Relaxed structures: Pm-3m SrTiO3(100) on P-3m1 La2O2S(01-11)

4 cells of SrTiO3(100) on 2 of La2O2S(01-11), with [010] along [2-1-10]; the film is strained by +3.6% and −0.5% in the plane and −0.7% along its normal. The learned potential PET-MAD placed the film on the substrate, for up to three pairs of terminations. DFT then relaxed up to 6 Å on each side of the interface, with the rest of the substrate held and the rest of the film rigid, and the same atoms of each slab alone.

The strained slab of Pm-3m SrTiO3(100) alone (60 O, 20 Sr and 20 Ti atoms), relaxed in r2SCAN+rVV10:
100
Lattice="4.0424 0 0 0 15.5305 0 0 0 30.72" pbc="T T F"
O 3.102 2.253 6.642
O 3.102 6.135 6.642
O 3.102 10.018 6.642
O 3.102 13.901 6.642
O 1.116 0.313 6.763
Ti 2.905 0.32 6.778
O 1.116 4.196 6.763
Ti 2.905 4.202 6.778
O 1.116 8.079 6.763
Ti 2.905 8.085 6.778
O 1.116 11.961 6.763
Ti 2.905 11.967 6.778
Sr 0.915 2.258 8.498
Sr 0.915 6.141 8.498
Sr 0.915 10.024 8.498
Sr 0.915 13.906 8.498
O 3.089 0.313 8.607
O 3.089 4.196 8.607
O 3.089 8.078 8.607
O 3.089 11.961 8.607
O 1.08 0.314 10.549
O 3.097 2.255 10.549
O 1.08 4.197 10.549
O 3.097 6.137 10.549
O 1.08 8.08 10.549
O 3.097 10.02 10.549
O 1.08 11.962 10.549
O 3.098 13.902 10.549
Ti 2.92 0.32 10.56
Ti 2.92 4.202 10.56
Ti 2.92 8.085 10.56
Ti 2.92 11.968 10.56
O 3.026 0.315 12.477
Sr 1.005 2.256 12.477
O 3.026 4.197 12.477
Sr 1.005 6.138 12.477
O 3.026 8.08 12.477
Sr 1.005 10.021 12.477
O 3.026 11.963 12.477
Sr 1.005 13.904 12.477
O 1.005 0.315 14.415
Ti 3.026 0.315 14.415
O 3.026 2.256 14.415
O 1.005 4.197 14.415
Ti 3.026 4.197 14.415
O 3.026 6.138 14.415
O 1.005 8.08 14.415
Ti 3.026 8.08 14.415
O 3.026 10.021 14.415
O 1.005 11.963 14.415
Ti 3.026 11.963 14.415
O 3.026 13.904 14.415
O 3.026 0.315 16.354
Sr 1.005 2.256 16.354
O 3.026 4.197 16.354
Sr 1.005 6.138 16.354
O 3.026 8.08 16.354
Sr 1.005 10.021 16.354
O 3.026 11.963 16.354
Sr 1.005 13.904 16.354
O 1.005 0.315 18.292
Ti 3.026 0.315 18.292
O 3.026 2.256 18.292
O 1.005 4.197 18.292
Ti 3.026 4.197 18.292
O 3.026 6.138 18.292
O 1.005 8.08 18.292
Ti 3.026 8.08 18.292
O 3.026 10.021 18.292
O 1.005 11.963 18.292
Ti 3.026 11.963 18.292
O 3.026 13.904 18.292
O 2.997 0.316 20.21
Sr 1.047 2.253 20.159
O 2.997 4.198 20.21
Sr 1.047 6.136 20.159
O 2.997 8.081 20.21
Sr 1.047 10.019 20.159
O 2.997 11.964 20.21
Sr 1.047 13.901 20.159
O 3.011 2.255 22.149
O 3.011 6.138 22.149
O 3.011 10.02 22.149
O 3.011 13.903 22.149
O 0.97 0.31 22.162
Ti 3.122 0.303 22.205
O 0.97 4.193 22.162
Ti 3.122 4.186 22.205
O 0.97 8.075 22.162
Ti 3.122 8.069 22.205
O 0.97 11.958 22.162
Ti 3.122 11.951 22.205
Sr 1.116 2.245 23.862
Sr 1.116 6.128 23.862
Sr 1.116 10.01 23.862
Sr 1.116 13.893 23.862
O 2.955 0.318 24.084
O 2.955 4.2 24.084
O 2.955 8.083 24.084
O 2.955 11.965 24.084

The interface (24 La, 84 O, 12 S, 20 Sr and 20 Ti atoms), relaxed in r2SCAN+rVV10:
160
Lattice="4.0424 0 0 0 15.5305 0 0 0 50.4" pbc="T T F"
O 4.039 3.503 6.993
O 2.018 11.268 6.993
La 2.016 2.421 7.527
La 4.037 10.186 7.527
S 4.04 0.064 7.577
S 2.019 7.83 7.577
La 4.04 5.593 7.943
La 2.019 13.358 7.943
O 2.02 4.558 8.694
O 4.042 12.323 8.694
O 2.019 1.907 9.865
O 4.041 9.672 9.865
La 4.04 0.809 10.596
La 2.018 8.575 10.596
S 4.04 6.313 10.804
S 2.019 14.078 10.804
La 2.02 4.046 10.993
La 4.041 11.811 10.993
O 0 2.962 11.704
O 2.021 10.727 11.704
O 0 0.321 12.984
O 2.021 8.086 12.984
La 0 6.994 13.74
La 2.021 14.759 13.74
S 2.021 4.735 13.906
S 0 12.5 13.906
La 0 2.476 14.073
La 2.021 10.241 14.073
O 2.021 1.384 14.828
O 0 9.149 14.828
O 0 6.508 16.109
O 2.021 14.273 16.109
La 2.021 5.415 16.865
La 0 13.181 16.865
S 0 3.157 17.031
S 2.021 10.922 17.031
La 2.021 0.898 17.198
La 0 8.663 17.198
O 2.021 7.571 17.953
O 0 15.336 17.953
O 1.982 4.944 19.227
O 0.045 12.709 19.228
La 4.012 3.851 19.979
La 2.057 11.614 19.981
S 2.03 1.593 20.167
S 4.039 9.358 20.169
La 1.962 7.094 20.327
La 0.065 14.859 20.326
O 3.966 6.014 21.067
O 2.104 13.779 21.068
O 3.949 3.329 22.301
O 2.127 11.095 22.304
La 2.062 2.295 23.092
La 4.01 10.06 23.1
S 0.171 0.044 23.314
S 1.861 7.808 23.313
La 3.789 5.524 23.439
La 2.287 13.29 23.437
O 1.782 4.413 23.98
O 0.252 12.18 23.982
O 2.88 2.091 25.956
O 3.375 5.958 25.993
O 3.214 9.854 25.952
O 2.713 13.726 25.995
Sr 0.964 0.148 26.2
Sr 1.088 7.911 26.2
Sr 1.145 4.041 26.299
Sr 0.905 11.806 26.298
O 2.967 0.148 27.92
O 0.945 2.066 27.93
Ti 3.095 2.085 27.869
Ti 3.083 5.987 27.9
O 3.127 7.913 27.919
O 1.107 9.831 27.928
Ti 2.998 9.85 27.868
O 3.013 11.792 27.948
Ti 3.01 13.753 27.9
O 3.081 4.028 27.951
O 1.179 5.992 27.954
O 0.871 13.757 27.955
Sr 1.03 0.16 29.909
O 2.993 2.082 29.858
Sr 1.038 4.027 29.917
O 3.154 5.978 29.862
Sr 1.022 7.924 29.909
O 3.101 9.847 29.856
Sr 1.013 11.793 29.917
O 2.938 13.741 29.862
O 3.047 0.149 31.784
O 1.025 2.09 31.784
Ti 3.047 2.09 31.784
O 3.047 4.031 31.784
O 1.025 5.973 31.784
Ti 3.047 5.973 31.784
O 3.047 7.914 31.784
O 1.025 9.855 31.784
Ti 3.047 9.855 31.784
O 3.047 11.797 31.784
O 1.025 13.738 31.784
Ti 3.047 13.738 31.784
Sr 1.025 0.149 33.722
O 3.047 2.09 33.722
Sr 1.025 4.031 33.722
O 3.047 5.973 33.722
Sr 1.025 7.914 33.722
O 3.047 9.855 33.722
Sr 1.025 11.797 33.722
O 3.047 13.738 33.722
O 3.047 0.149 35.661
O 1.025 2.09 35.661
Ti 3.047 2.09 35.661
O 3.047 4.031 35.661
O 1.025 5.973 35.661
Ti 3.047 5.973 35.661
O 3.047 7.914 35.661
O 1.025 9.855 35.661
Ti 3.047 9.855 35.661
O 3.047 11.797 35.661
O 1.025 13.738 35.661
Ti 3.047 13.738 35.661
Sr 1.025 0.149 37.599
O 3.047 2.09 37.599
Sr 1.025 4.031 37.599
O 3.047 5.973 37.599
Sr 1.025 7.914 37.599
O 3.047 9.855 37.599
Sr 1.025 11.797 37.599
O 3.047 13.738 37.599
O 3.118 0.148 39.525
O 1.102 2.089 39.526
Ti 2.939 2.091 39.511
O 3.118 4.031 39.525
O 1.102 5.972 39.526
Ti 2.939 5.974 39.511
O 3.118 7.913 39.525
O 1.102 9.855 39.526
Ti 2.939 9.857 39.511
O 3.118 11.796 39.525
O 1.102 13.737 39.526
Ti 2.939 13.739 39.511
O 3.108 2.091 41.463
O 3.108 5.973 41.463
O 3.108 9.856 41.463
O 3.108 13.739 41.463
Sr 0.938 0.145 41.57
Sr 0.938 4.028 41.57
Sr 0.938 7.911 41.57
Sr 0.938 11.793 41.57
O 1.136 2.094 43.314
Ti 2.925 2.081 43.291
O 1.136 5.976 43.314
Ti 2.925 5.963 43.291
Ti 2.925 9.846 43.291
O 1.136 9.859 43.314
O 1.136 13.742 43.314
Ti 2.925 13.729 43.291
O 3.123 0.155 43.438
O 3.123 4.038 43.438
O 3.123 7.921 43.438
O 3.123 11.803 43.438

The strained slab of Pm-3m SrTiO3(100) alone (60 O, 20 Sr and 20 Ti atoms), relaxed in r2SCAN+rVV10:
100
Lattice="4.0424 0 0 0 15.5305 0 0 0 30.72" pbc="T T F"
O 3.115 2.107 6.631
O 3.115 5.989 6.631
O 3.115 9.872 6.631
O 3.114 13.755 6.631
Sr 0.926 0.164 6.856
Sr 0.926 4.046 6.856
Sr 0.926 7.929 6.855
Sr 0.926 11.812 6.856
Ti 2.958 2.106 8.516
Ti 2.957 5.988 8.516
Ti 2.958 9.871 8.516
Ti 2.958 13.753 8.516
O 3.071 0.165 8.57
O 1.065 2.106 8.56
O 3.071 4.048 8.57
O 1.065 5.989 8.56
O 3.071 7.93 8.57
O 1.065 9.871 8.56
O 3.071 11.813 8.57
O 1.065 13.754 8.56
O 3.077 2.107 10.505
O 3.077 5.989 10.505
O 3.077 9.872 10.505
O 3.077 13.755 10.505
Sr 0.991 0.165 10.561
Sr 0.991 4.047 10.561
Sr 0.992 7.93 10.561
Sr 0.991 11.813 10.561
O 3.051 0.165 12.429
O 1.03 2.107 12.429
Ti 3.051 2.107 12.429
O 3.051 4.048 12.429
O 1.03 5.989 12.429
Ti 3.051 5.989 12.429
O 3.051 7.931 12.429
O 1.03 9.872 12.429
Ti 3.051 9.872 12.429
O 3.051 11.813 12.429
O 1.03 13.755 12.429
Ti 3.051 13.755 12.429
Sr 1.03 0.165 14.367
O 3.051 2.107 14.367
Sr 1.03 4.048 14.367
O 3.051 5.989 14.367
Sr 1.03 7.931 14.367
O 3.051 9.872 14.367
Sr 1.03 11.813 14.367
O 3.051 13.755 14.367
O 3.051 0.165 16.305
O 1.03 2.107 16.305
Ti 3.051 2.107 16.305
O 3.051 4.048 16.305
O 1.03 5.989 16.305
Ti 3.051 5.989 16.305
O 3.051 7.931 16.305
O 1.03 9.872 16.305
Ti 3.051 9.872 16.305
O 3.051 11.813 16.305
O 1.03 13.755 16.305
Ti 3.051 13.755 16.305
Sr 1.03 0.165 18.244
O 3.051 2.107 18.244
Sr 1.03 4.048 18.244
O 3.051 5.989 18.244
Sr 1.03 7.931 18.244
O 3.051 9.872 18.244
Sr 1.03 11.813 18.244
O 3.051 13.755 18.244
O 3.123 0.164 20.17
O 1.106 2.106 20.171
Ti 2.943 2.108 20.155
O 3.123 4.047 20.17
O 1.106 5.989 20.171
Ti 2.943 5.99 20.155
O 3.123 7.93 20.17
O 1.106 9.871 20.171
Ti 2.943 9.873 20.155
O 3.123 11.812 20.17
O 1.106 13.754 20.171
Ti 2.943 13.756 20.155
O 3.112 2.107 22.108
O 3.112 5.99 22.108
O 3.112 9.873 22.108
O 3.112 13.755 22.108
Sr 0.942 0.162 22.215
Sr 0.942 4.045 22.215
Sr 0.942 7.927 22.215
Sr 0.942 11.81 22.215
Ti 2.929 2.097 23.936
Ti 2.929 5.98 23.936
Ti 2.929 9.863 23.936
Ti 2.929 13.745 23.936
O 1.14 2.11 23.959
O 1.14 5.993 23.959
O 1.14 9.876 23.959
O 1.14 13.758 23.959
O 3.127 0.172 24.083
O 3.127 4.055 24.083
O 3.127 7.937 24.083
O 3.127 11.82 24.083
